Relaxed structures from a DFT study of interstitial H near the interface of amorphous HfO2 on amorphous InGa3Zn2O8

They can include metastable forms and reference structures, such as a clean host or a free molecule. Learned potentials proposed many of the starting structures, and made any amorphous part.

A periodic cell (Ga30HHf40In10O160Zn20, charge -1), relaxed in HSE06:
261
Lattice="11 0 0 0 11 0 0 0 25.96" pbc="T T T"
O 6.272 8.381 0.018
Ga 0.867 4.827 0.189
O 0.658 1.347 0.42
Ga 1.812 9.371 0.548
O 4.288 10.977 0.672
O 4.52 5.74 0.756
O 0.481 8.114 0.842
O 10.282 5.861 0.947
O 3.437 8.445 0.905
Zn 4.781 1.872 0.991
In 9.763 2.416 1.107
O 7.765 9.936 1.272
Zn 7.311 0.814 1.683
O 1.829 5.506 1.667
O 7.198 5.843 1.714
Zn 7.096 7.958 1.763
In 9.82 9.781 1.805
O 1.068 10.369 1.96
Zn 5.701 4.575 2.065
Ga 4.502 9.754 2.084
Ga 1.427 1.289 2.15
O 3.175 2.021 2.205
O 6.222 2.616 2.151
Ga 0.509 6.772 2.25
O 0.614 3.026 2.413
In 3.47 6.756 2.44
O 9.025 7.773 2.37
O 9.364 0.834 2.476
Ga 8.915 5.615 2.527
O 8.932 3.723 2.554
Zn 2.624 3.839 2.706
O 5.222 8.066 2.863
O 5.803 0.03 2.968
O 1.727 7.838 3.138
O 4.229 4.905 3.382
O 3.364 10.152 3.486
Zn 7.555 2.888 3.596
O 10.611 5.792 3.553
Zn 4.071 0.995 3.706
Ga 1.526 9.641 3.73
Ga 0.164 4.066 3.893
O 10.314 9.626 3.977
O 1.186 0.746 4.093
O 8.208 6.035 4.306
In 10.098 0.773 4.498
In 9.055 7.95 4.496
Ga 6.76 10.632 4.462
O 1.897 4.265 4.585
Ga 5.441 7.864 4.709
O 7.095 8.868 4.693
O 3.477 6.896 4.891
O 8.04 0.932 4.951
O 10.257 2.95 5.04
O 6.632 3.553 5.102
Ga 3.46 5.053 5.161
O 3.705 1.941 5.287
Ga 7.231 5.187 5.555
O 1.618 9.29 5.588
O 5.905 6.427 5.717
O 5.873 0.222 5.965
In 1.915 1.25 6.02
Ga 2.765 8.018 6.134
Zn 5.08 2.906 6.163
O 4.577 8.683 6.342
O 9.735 7.894 6.455
O 10.807 0.317 6.565
Zn 0.018 9.315 6.685
Ga 7.445 1.089 6.757
Ga 10.453 3.392 6.803
O 4.08 4.526 6.835
Ga 4.743 10.372 7.104
O 1.056 2.631 7.321
O 10.545 5.136 7.297
O 7.95 5.184 7.279
Zn 5.665 7.225 7.414
O 3.03 10.998 7.387
O 6.324 2.31 7.57
O 9.092 2.324 7.576
Ga 9.126 6.61 7.621
O 2.051 7.42 7.714
O 8.303 10.756 7.788
Ga 9.907 0.644 8.195
O 7.408 7.645 8.224
Zn 0.927 5.891 8.284
O 5.778 10.392 8.603
In 7.691 3.601 8.678
O 0.418 9.794 8.664
Ga 4.212 4.668 8.768
O 4.548 6.657 8.889
Ga 7.448 9.41 8.853
Ga 2.205 10.336 8.901
Zn 1.782 2.656 9.027
Zn 5.472 1.538 9.182
O 3.774 2.877 9.157
O 10.202 6.892 9.212
Ga 2.853 7.387 9.452
O 6.014 4.636 9.552
O 2.374 5.462 9.601
O 3.458 9.174 9.586
O 1.955 0.778 9.968
O 9.902 0.983 10.025
Ga 10.728 8.69 10.018
O 7.178 2.055 10.091
O 8.95 9.313 10.123
In 6.319 6.637 10.195
O 8.863 4.16 10.439
O 6.428 8.83 10.474
O 1.342 7.827 10.604
Ga 9.554 5.865 10.678
Ga 4.87 9.886 10.672
O 4.822 0.706 10.768
O 1.121 3.15 10.758
Ga 8.312 0.942 11.016
Zn 0.485 0.452 11.131
In 3.312 2 11.213
O 8.143 6.854 11.161
Ga 1.838 4.805 11.413
Zn 7.247 3.48 11.568
O 3.527 4.021 11.7
O 10.973 5.327 11.69
Ga 7.953 8.808 11.677
O 0.093 9.604 11.847
O 5.087 6.676 11.869
In 10.286 3.152 12.052
O 7.693 10.688 12.201
O 4.54 9.382 12.386
O 8.369 2.107 12.496
Ga 4.715 5.066 12.536
Ga 1.135 8.034 12.495
O 10.988 1.292 12.809
O 2.106 6.319 12.824
O 2.806 0.95 12.918
O 6.209 4.112 12.965
Zn 5.699 8.06 13.201
O 1.261 3.714 13.341
O 10.591 7.413 13.398
O 7.607 8.237 13.359
Zn 10.39 10.423 13.467
Zn 3.462 10.226 13.621
O 9.696 4.217 13.807
Hf 0.246 5.53 13.877
O 2.109 8.623 14.048
Hf 7.404 0.795 14.1
Hf 1.558 1.931 14.118
O 4.295 5.254 14.377
Zn 8.912 7.462 14.553
O 5.72 2.022 14.71
Hf 3.172 6.936 14.726
O 8.933 10.694 14.724
Hf 5.731 4.016 15.046
O 4.909 7.949 14.967
O 0.544 10.83 15.051
O 8.457 2.141 15.329
O 6.126 10.618 15.275
O 1.648 5.691 15.371
O 3.019 2.445 15.497
O 3.301 10.588 15.509
O 7.315 5.064 15.574
O 10.061 5.968 15.604
O 0.386 2.223 15.757
Hf 9.126 4.101 15.813
Hf 9.935 0.87 16.107
Hf 4.588 0.994 16.122
O 7.933 7.901 16.168
Hf 1.568 9.476 16.155
Hf 6.143 8.855 16.461
O 2.68 7.694 16.607
O 10.98 8.139 16.693
O 5.393 3.937 17.016
O 10.947 4.149 17.05
Hf 0.672 6.24 17.09
Hf 1.817 3.023 17.157
O 10.073 10.409 17.496
O 5.929 1.204 17.614
O 5.449 7.192 17.553
O 8.422 4.296 17.703
Hf 6.823 5.646 17.803
Hf 9.129 8.505 17.765
O 3.482 1.89 17.888
O 9.503 1.867 17.868
O 4.917 9.72 17.939
O 7.465 9.692 17.915
O 2.177 10.129 17.864
O 2.159 4.866 18.018
Hf 3.608 8.128 18.489
O 1.034 1.833 18.55
O 8.209 6.854 18.674
Hf 5.263 2.837 18.799
Hf 10.045 3.678 18.898
O 10.724 5.791 18.891
O 1.632 7.565 19.021
Hf 6.356 10.919 19.218
Hf 9.992 0.446 19.251
Hf 2.626 0.51 19.329
O 6.021 4.787 19.398
O 10.107 8.422 19.549
O 3.81 6.497 19.712
O 6.894 2.103 19.794
Hf 1.753 5.684 19.92
O 4.598 0.935 19.991
O 3.205 9.493 20.131
O 0.695 10.796 20.082
O 8.301 10.815 20.129
O 0.685 3.933 20.306
O 8.824 4.541 20.251
O 4.201 3.412 20.442
Hf 9.439 6.525 20.442
O 9.833 2.11 20.46
Hf 0.895 8.848 20.735
O 6.085 9.695 20.888
O 2.325 1.609 21.152
Hf 4.723 5.3 21.165
Hf 7.619 3.239 21.283
O 0.382 6.767 21.29
O 7.982 7.643 21.311
Hf 0.537 2.345 21.537
O 2.63 5.428 21.72
Hf 8.02 9.605 21.804
Hf 4.349 8.993 21.883
O 10.093 9.352 21.877
Hf 4.209 1.977 21.99
O 6.625 4.871 21.966
O 5.286 7.128 22.046
O 2.469 8.115 22.051
H 1.238 10 22.335
O 6.234 2.117 22.507
O 9.122 5.7 22.482
O 4.243 10.937 22.532
O 8.712 2.804 22.933
O 4.261 3.932 22.912
Hf 7.218 6.638 22.938
O 0.504 3.529 23.131
Hf 1.659 6.616 23.057
O 0.298 1.035 23.273
O 8.627 10.742 23.444
O 7.134 8.679 23.48
Hf 10.752 10.118 23.592
Hf 9.662 4.367 23.866
O 0.408 8.149 23.907
O 3.158 1.695 24.017
O 4.247 8.908 24.032
Hf 7.122 2.183 24.398
O 3.127 6.297 24.413
O 0.314 5.759 24.535
O 5.8 5.934 24.49
Hf 3.938 10.854 24.555
O 6.097 0.294 24.716
Hf 1.264 2.16 24.676
O 8.487 6.627 24.736
Hf 4.155 4.445 24.779
O 8.016 3.945 25.017
O 1.936 10.326 24.972
Hf 7.536 9.918 25.096
Hf 10.23 7.372 25.343
O 5.435 2.975 25.412
Hf 4.636 7.434 25.351
O 9.642 9.401 25.423
O 10.667 3.482 25.539
O 2.335 3.803 25.483
Zn 7.247 5.504 25.806
O 8.23 1.328 25.909

A periodic cell (Ga60HHf80In20O320Zn40, charge +1), relaxed in HSE06:
521
Lattice="11 11 0 -11 11 0 0 0 25.96" pbc="T T T"
O -4.718 8.365 0.014
O 6.264 8.401 0.002
Ga 0.84 4.826 0.234
Ga 0.849 15.83 0.161
O 0.645 1.344 0.394
O 0.667 12.306 0.365
Ga 1.807 9.342 0.538
Ga -9.209 9.344 0.562
O 4.488 5.749 0.721
O -6.735 10.981 0.659
O 4.276 10.99 0.665
O 4.514 16.737 0.723
O 0.553 8.019 0.789
O 0.477 19.075 0.845
O -7.568 8.451 0.898
O 3.448 8.46 0.914
O -0.733 16.823 0.921
O -0.752 5.831 0.966
Zn -6.254 12.887 0.99
Zn 4.758 12.892 1.007
In -1.261 2.416 1.113
In -1.258 13.439 1.101
O 7.722 9.939 1.294
O -3.33 9.986 1.304
O 1.82 16.494 1.644
O 1.815 5.5 1.694
O -3.82 5.85 1.72
Zn 7.289 11.824 1.695
Zn -3.732 11.873 1.694
O -3.828 16.848 1.693
Zn -3.935 7.959 1.8
Zn 7.07 7.962 1.774
In -1.253 9.831 1.843
In -1.212 20.784 1.83
O 1.016 10.343 1.921
O -9.963 10.363 1.947
Ga -6.518 9.772 2.096
Ga 4.491 9.767 2.093
Ga -9.6 12.285 2.148
Ga 1.398 12.272 2.131
O -4.791 13.618 2.131
O 6.218 13.605 2.146
Zn -5.305 15.581 2.073
Zn 5.711 15.563 2.111
O -7.852 13.021 2.194
O 3.142 13.021 2.188
Ga 0.497 6.771 2.272
O -1.973 7.81 2.321
Ga 0.505 17.753 2.252
O 0.586 3.028 2.395
O 0.571 14.003 2.38
In 3.46 17.754 2.442
O -1.989 18.759 2.352
Ga -2.11 5.579 2.539
In 3.453 6.766 2.455
O 9.344 11.835 2.476
O -1.663 11.865 2.469
O -2.111 14.725 2.544
Ga -2.119 16.613 2.533
O -2.111 3.7 2.558
Zn 2.625 3.835 2.719
Zn 2.611 14.838 2.69
O -5.796 8.074 2.856
O 5.21 8.071 2.863
O 5.77 11.037 2.974
O -5.25 11.053 2.986
O 1.702 7.851 3.144
O 1.717 18.832 3.13
O 4.225 4.916 3.369
O 4.216 15.909 3.365
O -7.674 10.156 3.476
O 3.323 10.168 3.46
O -0.413 16.775 3.531
O -0.417 5.784 3.554
Zn 7.549 13.836 3.636
Zn -3.462 13.879 3.617
Ga -9.502 9.636 3.728
Ga 1.493 9.654 3.724
Zn -6.965 11.997 3.719
Zn 4.037 12 3.71
Ga 0.166 4.063 3.898
Ga 0.15 15.052 3.877
O -0.722 9.645 3.98
O -0.706 20.623 3.973
O -9.836 11.748 4.08
O 1.159 11.736 4.067
O -2.824 6.057 4.283
O -2.82 17.039 4.299
In -1.961 7.957 4.486
Ga -4.267 10.647 4.462
Ga 6.739 10.64 4.463
In -0.924 11.79 4.51
In 10.082 11.777 4.505
O 1.885 15.268 4.547
In -1.961 18.947 4.496
O 1.897 4.273 4.575
Ga -5.573 7.873 4.709
Ga 5.436 7.87 4.712
O -3.918 8.88 4.657
O 7.088 8.877 4.679
O 3.462 6.901 4.878
O -2.985 11.955 4.94
O 8.015 11.961 4.933
O 3.465 17.893 4.883
O -0.751 2.952 5.037
O -0.755 13.952 5.036
O -4.408 14.565 5.093
O 6.587 14.576 5.08
Ga 3.46 5.06 5.165
Ga 3.443 16.05 5.156
O -7.324 12.948 5.291
O 3.673 12.945 5.285
Ga -3.786 5.195 5.546
O 1.602 9.302 5.581
Ga -3.79 16.188 5.559
O 1.6 20.285 5.581
O -5.102 6.441 5.716
O 5.89 6.433 5.719
O -5.136 11.225 5.975
O 5.861 11.23 5.965
In -9.107 12.236 6.024
In 1.894 12.228 6.022
Ga 2.753 8.029 6.124
Ga 2.754 19.018 6.129
Zn -5.941 13.899 6.176
Zn 5.057 13.903 6.166
O -6.435 8.688 6.332
O 4.566 8.689 6.331
O -1.277 7.895 6.442
O -1.278 18.89 6.45
O -0.205 0.313 6.554
O -0.201 11.32 6.558
Zn 0.007 9.314 6.689
Zn 0.008 20.307 6.691
Ga -0.557 3.393 6.805
O 4.072 4.53 6.836
Ga -3.562 12.09 6.763
Ga 7.436 12.092 6.76
Ga -0.553 14.392 6.805
O 4.061 15.527 6.828
Ga -6.268 10.371 7.11
Ga 4.735 10.373 7.105
O 1.038 2.62 7.325
O -0.458 5.139 7.289
O -3.052 5.183 7.261
O 1.048 13.625 7.319
O -0.462 16.137 7.293
O -3.059 16.182 7.275
Zn -5.345 7.232 7.415
Zn 5.654 7.231 7.417
O -7.982 10.992 7.386
O 3.022 10.994 7.39
O -1.918 2.322 7.569
Ga -1.877 6.608 7.612
O -4.68 13.315 7.573
O -1.912 13.323 7.576
O 6.315 13.318 7.564
Ga -1.882 17.607 7.619
O 2.046 7.43 7.708
O 2.042 18.423 7.711
O -2.697 10.758 7.787
O 8.301 10.757 7.779
O -3.598 7.644 8.228
O 7.399 7.645 8.23
Ga -1.092 11.645 8.2
Ga 9.905 11.644 8.192
Zn 0.926 5.896 8.273
Zn 0.922 16.891 8.279
O -5.226 10.391 8.604
O 5.778 10.396 8.596
In -3.315 3.605 8.67
O 0.409 9.81 8.664
In -3.312 14.603 8.681
O 0.405 20.805 8.662
Ga 4.212 4.67 8.772
Ga 7.44 9.413 8.849
Ga 4.21 15.668 8.765
O -6.457 6.653 8.886
O 4.544 6.658 8.893
Ga -3.555 9.411 8.851
Ga -8.803 10.335 8.905
Ga 2.202 10.34 8.91
Zn 1.781 2.653 9.024
Zn 1.778 13.657 9.026
O -0.801 6.897 9.204
Zn -5.526 12.535 9.184
Zn 5.476 12.526 9.177
O -7.228 13.879 9.155
O 3.772 13.877 9.155
O -0.806 17.894 9.21
Ga 2.848 7.392 9.447
Ga 2.848 18.387 9.447
O 2.37 5.466 9.595
O -7.545 9.173 9.58
O 3.455 9.177 9.594
O -4.986 15.639 9.563
O 6.016 15.638 9.553
O 2.367 16.463 9.6
Ga -0.275 8.691 10.012
O -9.043 11.776 9.976
O 1.958 11.781 9.981
O -1.097 11.992 10.033
O 9.902 11.992 10.024
Ga -0.281 19.689 10.01
O -2.05 9.321 10.125
O 8.943 9.322 10.12
O -3.824 13.061 10.1
O 7.177 13.059 10.087
In -4.673 6.642 10.185
In 6.32 6.642 10.194
O -2.132 4.162 10.436
O -2.137 15.163 10.448
O -4.573 8.834 10.477
O 6.419 8.835 10.48
O 1.336 7.831 10.602
O 1.335 18.831 10.6
Ga -1.443 5.869 10.671
Ga -6.136 9.885 10.668
Ga 4.859 9.881 10.692
Ga -1.448 16.87 10.679
O 1.126 3.149 10.761
O -6.172 11.704 10.771
O 4.835 11.7 10.772
O 1.111 14.153 10.761
Ga -2.69 11.943 11.016
Ga 8.309 11.942 11.005
Zn -10.521 11.45 11.127
Zn 0.482 11.458 11.139
O -2.851 6.857 11.166
In -7.68 13.001 11.205
In 3.329 12.996 11.203
O -2.856 17.861 11.17
Ga 1.846 4.81 11.397
Ga 1.838 15.807 11.404
Zn -3.752 14.483 11.572
Zn 7.251 14.482 11.558
O 3.536 4.024 11.697
O -0.021 5.33 11.686
Ga -3.047 8.813 11.672
Ga 7.949 8.811 11.671
O 3.528 15.018 11.697
O -0.029 16.335 11.698
O 0.091 20.605 11.847
O -5.908 6.671 11.861
O 5.098 6.673 11.88
O 0.103 9.61 11.855
In -0.712 3.15 12.027
In -0.714 14.152 12.04
O -3.3 10.693 12.21
O 7.693 10.693 12.199
O -6.482 9.372 12.38
O 4.52 9.377 12.407
Ga 4.73 5.058 12.535
Ga 1.143 8.045 12.495
O -2.622 13.107 12.505
O 8.376 13.104 12.493
Ga 4.725 16.059 12.52
Ga 1.139 19.044 12.49
O 0.005 1.298 12.818
O 2.113 6.334 12.823
O 0.014 12.302 12.835
O 2.108 17.332 12.823
O -8.163 11.968 12.935
O 2.845 11.964 12.938
O -4.772 15.116 12.991
O 6.221 15.112 12.969
Zn -5.307 8.059 13.178
Zn 5.7 8.061 13.199
O 1.285 3.732 13.338
O 1.289 14.744 13.336
O -0.402 7.415 13.403
O -3.403 8.248 13.357
O 7.603 8.257 13.362
O -0.401 18.422 13.419
Zn -0.59 10.417 13.477
Zn 10.4 10.418 13.464
Zn -7.541 10.228 13.622
Zn 3.45 10.227 13.649
O -1.285 4.205 13.803
O -1.281 15.204 13.821
Hf 0.258 5.53 13.861
Hf 0.254 16.536 13.874
Hf 1.573 1.955 14.097
O 2.112 8.623 14.074
Hf -3.566 11.805 14.094
Hf 7.426 11.796 14.078
Hf 1.593 12.973 14.095
O 2.112 19.625 14.056
O 4.301 5.246 14.38
O 4.303 16.251 14.366
Zn -2.081 7.462 14.507
Zn -2.071 18.495 14.529
Hf 3.186 6.93 14.713
O -2.06 10.684 14.731
O 8.935 10.68 14.721
O -5.252 13.032 14.726
O 5.75 13.022 14.7
Hf 3.181 17.93 14.704
O -6.077 7.945 14.962
O 4.929 7.941 14.983
Hf 5.735 15.015 15.032
O -10.467 10.786 15.065
O 0.538 10.76 15.082
Hf -5.264 15.021 15.058
O -4.869 10.622 15.274
O 6.134 10.614 15.282
O -2.498 13.133 15.342
O 8.487 13.13 15.324
O 1.663 5.686 15.361
O 1.665 16.688 15.368
O -7.69 10.582 15.525
O -7.961 13.45 15.504
O 3.068 13.467 15.495
O -3.674 5.051 15.583
O -0.923 5.949 15.607
O 3.303 10.591 15.56
O -3.675 16.054 15.62
O -0.916 16.95 15.627
O 0.417 2.185 15.762
Hf -1.867 4.086 15.793
O 0.453 13.166 15.766
Hf -1.862 15.096 15.812
O -3.049 7.894 16.138
Hf -1.032 11.842 16.106
Hf 9.948 11.844 16.099
Hf -6.399 11.993 16.106
Hf 4.628 11.992 16.104
Hf 1.591 9.449 16.18
Hf -9.416 9.457 16.153
O -3.029 18.907 16.16
Hf 6.174 8.849 16.444
Hf -4.842 8.859 16.419
O 2.719 7.669 16.611
O 2.717 18.681 16.6
O 0.006 8.102 16.714
O 0.005 19.109 16.727
O 5.428 14.937 17.027
O -0.047 4.118 17.05
Hf 0.675 6.191 17.064
Hf 1.853 13.989 17.145
O -5.589 14.941 17.052
O -0.035 15.097 17.056
Hf 0.684 17.196 17.083
Hf 1.824 2.98 17.152
O -5.513 7.172 17.543
O -0.88 10.371 17.497
O 10.102 10.388 17.508
O 5.501 7.163 17.565
O -5.078 12.191 17.624
O 5.967 12.2 17.609
O -2.552 4.282 17.708
Hf -1.877 8.491 17.707
O -2.547 15.253 17.732
Hf -4.153 5.613 17.796
Hf -4.148 16.59 17.828
Hf -1.854 19.489 17.756
O -1.473 1.849 17.871
O -6.05 9.683 17.942
O -3.511 9.695 17.89
O 7.499 9.688 17.911
O -8.839 10.105 17.888
O -1.452 12.81 17.892
O -7.522 12.872 17.896
O 3.522 12.869 17.88
O 2.164 4.819 18.006
O 4.959 9.679 17.965
O 2.189 10.025 17.961
O 2.184 15.825 18.007
Hf -7.314 8.059 18.438
Hf 3.7 8.053 18.454
O 1.026 1.779 18.572
O 1.101 12.76 18.554
O -2.747 6.852 18.673
O -2.752 17.826 18.687
Hf -5.742 13.821 18.813
Hf 5.294 13.833 18.796
Hf -0.946 3.657 18.892
O -0.24 5.771 18.918
Hf -0.933 14.626 18.905
O -0.237 16.736 18.918
O 1.661 7.504 18.997
O 1.661 18.493 18.988
Hf -4.623 10.914 19.209
Hf 6.441 10.943 19.2
Hf 10.103 11.45 19.237
Hf -0.959 11.384 19.259
Hf -8.348 11.495 19.325
Hf 2.682 11.509 19.302
O 6.075 15.759 19.413
O -0.856 8.469 19.526
O -4.889 15.711 19.46
O 3.835 6.381 19.645
O -0.861 19.403 19.562
O 3.837 17.433 19.671
O -4.109 13.067 19.804
O 6.924 13.086 19.802
Hf 1.787 5.621 19.906
Hf 1.782 16.602 19.92
O -6.401 11.926 19.999
O 4.638 11.901 19.975
O -7.752 9.398 20.093
O -2.671 10.783 20.114
O 8.406 10.808 20.113
O 3.282 9.284 20.196
O -10.22 10.761 20.161
O 0.773 10.787 20.183
O 0.72 3.922 20.34
O -2.156 4.531 20.251
O 0.751 14.862 20.316
O -2.121 15.495 20.294
Hf -1.547 6.491 20.436
O -1.109 13.046 20.443
O -6.832 14.441 20.443
O 4.204 14.421 20.429
Hf -1.533 17.481 20.446
O -1.145 2.102 20.466
Hf 0.907 8.771 20.462
Hf 0.97 19.753 20.515
O -4.885 9.74 20.943
O 6.21 9.76 20.923
O -8.675 12.617 21.142
O 2.392 12.562 21.137
Hf 4.726 5.312 21.198
Hf 4.741 16.311 21.173
O 0.424 6.849 21.274
O -2.952 7.679 21.308
Hf 7.626 14.246 21.289
Hf -3.45 14.276 21.265
O 0.413 17.762 21.272
O -2.911 18.683 21.335
Hf 0.58 13.24 21.503
Hf 0.534 2.327 21.56
O 2.664 16.571 21.743
O 2.644 5.676 21.756
Hf 4.535 9.084 21.85
Hf -2.946 9.616 21.803
Hf 8.186 9.631 21.8
Hf -6.652 9.034 21.871
O -0.777 9.488 21.919
O -0.676 20.462 21.95
O -4.358 4.893 21.972
O -5.711 7.17 22.01
O 5.309 7.181 21.979
Hf -6.826 13.003 22.005
Hf 4.232 13.005 21.995
O -4.384 15.916 22.003
O 2.282 19.413 22.148
O 2.229 8.571 22.375
O -1.847 5.711 22.451
O -6.809 10.955 22.526
O 4.291 10.977 22.534
O 6.245 13.139 22.509
O -4.818 13.161 22.511
O -1.881 16.714 22.515
Hf -3.77 6.659 22.933
O -2.338 13.783 22.895
O -6.812 14.984 22.903
O 4.245 14.951 22.899
O -2.297 2.825 22.954
Hf -3.764 17.694 22.951
O 0.469 3.519 23.149
Hf 1.536 6.668 23.133
O 0.472 14.42 23.102
Hf 1.627 17.74 23.071
H 2.122 9.121 23.175
O 0.418 11.892 23.236
O 0.418 0.961 23.251
O 7.148 8.751 23.43
O -3.806 8.68 23.497
O 8.715 10.731 23.493
O -2.384 10.751 23.495
Hf -0.429 10.152 23.732
Hf -1.328 15.306 23.812
Hf -0.283 21.142 23.767
Hf -1.386 4.398 23.904
O 0.248 8.179 23.948
O -6.73 8.922 24.019
O 4.313 8.93 23.996
O -7.852 12.711 24.035
O 3.167 12.681 24.023
O 0.353 19.181 23.98
O 3.061 6.387 24.405
Hf -3.921 13.222 24.397
Hf 7.101 13.202 24.421
O 3.098 17.346 24.406
O -5.216 5.958 24.455
O 5.764 5.976 24.459
O 0.287 16.759 24.484
O 0.287 5.779 24.552
Hf -7.1 10.857 24.56
Hf 3.986 10.867 24.568
Hf 1.255 2.201 24.68
O -2.516 6.516 24.711
O -4.948 11.318 24.695
O 6.104 11.301 24.708
Hf 1.275 13.158 24.655
Hf 4.127 4.495 24.792
Hf 4.136 15.474 24.778
O -2.594 17.74 24.759
O 1.968 10.186 24.883
O -9.108 10.274 24.954
O -2.985 14.978 24.979
O -3.009 3.932 25.065
Hf 7.526 9.923 25.126
Hf -3.548 9.943 25.154
Hf -6.38 7.446 25.354
Hf -0.847 7.362 25.427
Hf 4.621 7.465 25.358
O -5.598 14.02 25.402
O 5.401 13.988 25.402
O 2.316 14.812 25.444
Hf -0.812 18.338 25.384
O -0.354 3.494 25.545
O 2.312 3.842 25.478
O -1.436 9.402 25.52
O -0.338 14.463 25.511
O -1.37 20.417 25.499
Zn -3.826 5.492 25.817
Zn -3.779 16.519 25.784
O -2.799 12.341 25.883
O 8.221 12.303 25.895
